Relaxed structures: Fm-3m SrF2(111) on P-62m CaAgAs(10-10)

2 cells of SrF2(111) on 1 of CaAgAs(10-10), with [10-1] along [0001]; the film is strained by +4.4% and +1.5% in the plane and −2.4% along its normal. The learned potential PET-MAD placed the film on the substrate, for up to three pairs of terminations. DFT then relaxed up to 6 Å on each side of the interface, with the rest of the substrate held and the rest of the film rigid, and the same atoms of each slab alone.

The interface (12 Ag, 12 As, 12 Ca, 24 F and 12 Sr atoms), relaxed in r2SCAN+rVV10:
72
Lattice="4.2642 0 0 0 7.1804 0 0 0 57.6" pbc="T T F"
Ag 2.128 1.228 7.245
As 2.134 3.754 7.474
Ca 0.002 5.638 7.841
Ca 4.261 2.271 9.071
As 2.131 7.157 9.516
Ag 2.128 4.495 10.069
Ag 2.133 1.818 11.595
As 4.264 3.613 11.65
Ca 4.263 6.577 11.575
Ag 2.132 4.486 13.124
As 2.132 0 13.645
Ca 0 2.104 14.146
Ca 0 5.695 15.218
As 2.132 3.59 15.718
Ag 2.132 0.896 16.239
As 0 0 17.791
Ca 0 2.971 17.791
Ag 2.132 5.388 17.791
Ag 2.132 0.896 19.343
As 2.132 3.59 19.864
Ca 0 5.695 20.364
Ca 0 2.104 21.436
As 2.132 0 21.937
Ag 2.132 4.486 22.458
Ag 2.132 1.798 24.009
As 0 3.59 24.009
Ca 0 6.562 24.009
Ag 2.132 4.486 25.561
As 2.131 7.171 26.047
Ca 4.263 2.068 26.589
Ca 4.262 5.692 27.632
As 2.13 3.545 28.221
Ag 2.13 0.894 28.659
Ag 2.129 5.588 29.964
Ca 4.26 2.907 30.195
As 4.261 7.178 30.158
F 4.252 3.03 32.379
F 2.12 6.506 33.063
Sr 4.251 0.461 33.38
Sr 2.12 4.174 33.504
F 2.119 1.824 34.162
F 4.252 5.176 34.244
F 4.25 0.522 35.847
F 2.119 4.123 35.923
Sr 2.118 1.71 36.645
Sr 4.25 5.311 36.683
F 4.25 2.905 37.436
F 2.118 6.495 37.436
F 2.119 1.724 39.128
F 4.251 5.314 39.128
Sr 4.251 2.914 39.908
Sr 2.119 6.504 39.908
F 4.25 0.512 40.688
F 2.118 4.102 40.688
F 4.251 2.921 42.38
F 2.119 6.511 42.38
Sr 4.251 0.52 43.16
Sr 2.119 4.11 43.16
F 2.118 1.708 43.941
F 4.25 5.299 43.941
F 4.251 0.527 45.632
F 2.119 4.118 45.632
Sr 2.112 1.717 46.414
Sr 4.244 5.307 46.414
F 4.25 2.905 47.201
F 2.119 6.495 47.201
F 2.12 1.735 48.863
F 4.253 5.325 48.863
Sr 4.251 2.922 49.647
Sr 2.119 6.512 49.647
F 4.253 0.533 50.396
F 2.121 4.124 50.396

The strained slab of Fm-3m SrF2(111) alone (24 F and 12 Sr atoms), relaxed in r2SCAN+rVV10:
36
Lattice="4.2642 0 0 0 7.1804 0 0 0 32" pbc="T T F"
F 4.237 2.742 7.138
F 2.105 6.334 7.138
Sr 4.231 0.353 7.889
Sr 2.101 3.945 7.888
F 2.104 1.541 8.674
F 4.237 5.131 8.674
F 4.237 0.374 10.332
F 2.103 3.963 10.332
Sr 2.102 1.562 11.121
Sr 4.236 5.152 11.123
F 4.235 2.751 11.903
F 2.103 6.341 11.903
F 2.104 1.57 13.595
F 4.236 5.16 13.595
Sr 4.235 2.76 14.375
Sr 2.103 6.35 14.375
F 4.235 0.358 15.155
F 2.103 3.948 15.155
F 4.236 2.767 16.847
F 2.104 6.357 16.847
Sr 4.235 0.366 17.627
Sr 2.103 3.956 17.627
F 2.103 1.554 18.407
F 4.235 5.145 18.407
F 4.236 0.373 20.099
F 2.104 3.964 20.099
Sr 2.097 1.563 20.881
Sr 4.229 5.153 20.881
F 4.235 2.751 21.668
F 2.103 6.341 21.668
F 2.105 1.581 23.33
F 4.237 5.171 23.33
Sr 4.235 2.768 24.113
Sr 2.103 6.358 24.113
F 4.238 0.38 24.863
F 2.106 3.97 24.863

The interface (12 Ag, 12 As, 12 Ca, 24 F and 12 Sr atoms), relaxed in r2SCAN+rVV10:
72
Lattice="4.2642 0 0 0 7.1804 0 0 0 57.6" pbc="T T F"
Ca 4.262 1.94 7.245
As 2.13 0.12 7.634
Ag 2.128 4.766 8.374
Ag 2.131 1.835 9.741
As 4.262 3.612 9.663
Ca 4.262 6.623 9.668
Ag 2.132 4.492 11.283
As 2.131 0.01 11.804
Ca 0 2.104 12.271
Ca 0 5.695 13.343
As 2.132 3.59 13.843
Ag 2.132 0.896 14.364
As 0 0 15.916
Ca 0 2.971 15.916
Ag 2.132 5.388 15.916
Ag 2.132 0.896 17.468
As 2.132 3.59 17.989
Ca 0 5.695 18.49
Ca 0 2.104 19.561
As 2.132 0 20.062
Ag 2.132 4.486 20.583
Ag 2.132 1.798 22.134
As 0 3.59 22.134
Ca 0 6.562 22.134
Ag 2.132 4.486 23.686
As 2.132 0 24.207
Ca 0 2.104 24.708
Ca 0.003 5.675 25.774
As 2.137 3.585 26.281
Ag 2.141 0.889 26.754
As 0.008 7.176 28.337
Ca 0.017 2.995 28.41
Ag 2.157 5.386 28.355
Ag 2.176 1.102 29.68
As 2.163 3.626 30.505
Ca 0.084 5.619 30.818
F 1.208 0.055 32.018
F 4.184 4.757 32.998
Sr 4.253 2.255 33.068
Sr 2.048 5.649 33.611
F 2.064 3.148 34.098
F 3.853 0.037 34.203
F 4.167 2.266 35.832
F 1.937 5.782 35.952
Sr 2.009 3.357 36.633
Sr 4.095 7.055 36.654
F 1.981 1.012 37.417
F 4.113 4.602 37.417
F 1.982 3.421 39.108
F 4.114 7.011 39.108
Sr 1.981 1.02 39.889
Sr 4.113 4.611 39.889
F 4.113 2.209 40.669
F 1.981 5.799 40.669
F 1.982 1.028 42.361
F 4.114 4.618 42.361
Sr 4.113 2.217 43.141
Sr 1.981 5.807 43.141
F 1.981 3.405 43.921
F 4.113 6.996 43.921
F 4.114 2.224 45.613
F 1.982 5.815 45.613
Sr 1.975 3.414 46.394
Sr 4.107 7.004 46.394
F 1.981 1.012 47.182
F 4.113 4.602 47.182
F 1.983 3.432 48.843
F 4.115 7.022 48.843
Sr 1.981 1.029 49.627
Sr 4.113 4.619 49.627
F 4.116 2.231 50.376
F 1.984 5.821 50.376

The interface (12 Ag, 12 As, 12 Ca, 24 F and 12 Sr atoms), relaxed in r2SCAN+rVV10:
72
Lattice="4.2642 0 0 0 7.1804 0 0 0 56" pbc="T T F"
As 0.001 0.005 6.576
Ca 4.263 2.899 6.664
Ag 2.132 5.588 6.832
Ag 2.127 0.902 8.125
As 2.132 3.571 8.578
Ca 4.263 5.732 9.177
Ca 4.263 2.072 10.22
As 2.131 7.178 10.742
Ag 2.132 4.486 11.23
Ag 2.132 1.798 12.782
As 0 3.59 12.782
Ca 0 6.562 12.782
Ag 2.132 4.486 14.333
As 2.132 0 14.854
Ca 0 2.104 15.355
Ca 0 5.695 16.427
As 2.132 3.59 16.927
Ag 2.132 0.896 17.448
As 0 0 19
Ca 0 2.971 19
Ag 2.132 5.388 19
Ag 2.132 0.896 20.552
As 2.132 3.59 21.073
Ca 0 5.695 21.573
Ca 0 2.104 22.645
As 2.132 0 23.145
Ag 2.132 4.486 23.666
Ag 2.132 1.798 25.196
As 0 3.597 25.159
Ca 0.001 6.552 25.242
Ag 2.13 4.508 26.726
As 2.133 7.128 27.316
Ca 0.001 2.205 27.701
Ca 0.002 5.575 29.144
As 2.133 3.629 29.225
Ag 2.135 1.095 29.593
F 0.008 5.628 31.401
F 2.16 1.624 32.031
Sr 2.162 4.131 32.352
Sr 0.027 0.584 32.578
F 0.028 3.091 33.187
F 2.151 6.424 33.285
F 2.16 4.088 34.916
F 0.025 0.535 34.96
Sr 0.027 2.944 35.693
Sr 2.158 6.486 35.722
F 2.159 1.724 36.483
F 0.027 5.315 36.483
F 0.028 2.905 38.174
F 2.16 6.496 38.174
Sr 2.16 1.716 38.954
Sr 0.028 5.306 38.954
F 0.027 0.528 39.735
F 2.159 4.118 39.735
F 2.16 1.709 41.426
F 0.028 5.299 41.426
Sr 0.028 0.519 42.207
Sr 2.16 4.109 42.207
F 0.027 2.921 42.987
F 2.159 6.511 42.987
F 0.028 0.512 44.679
F 2.16 4.102 44.679
Sr 0.021 2.913 45.46
Sr 2.153 6.503 45.46
F 2.16 1.724 46.248
F 0.028 5.315 46.248
F 0.03 2.895 47.909
F 2.162 6.485 47.909
Sr 2.16 1.707 48.693
Sr 0.028 5.298 48.693
F 0.03 0.506 49.442
F 2.162 4.096 49.442
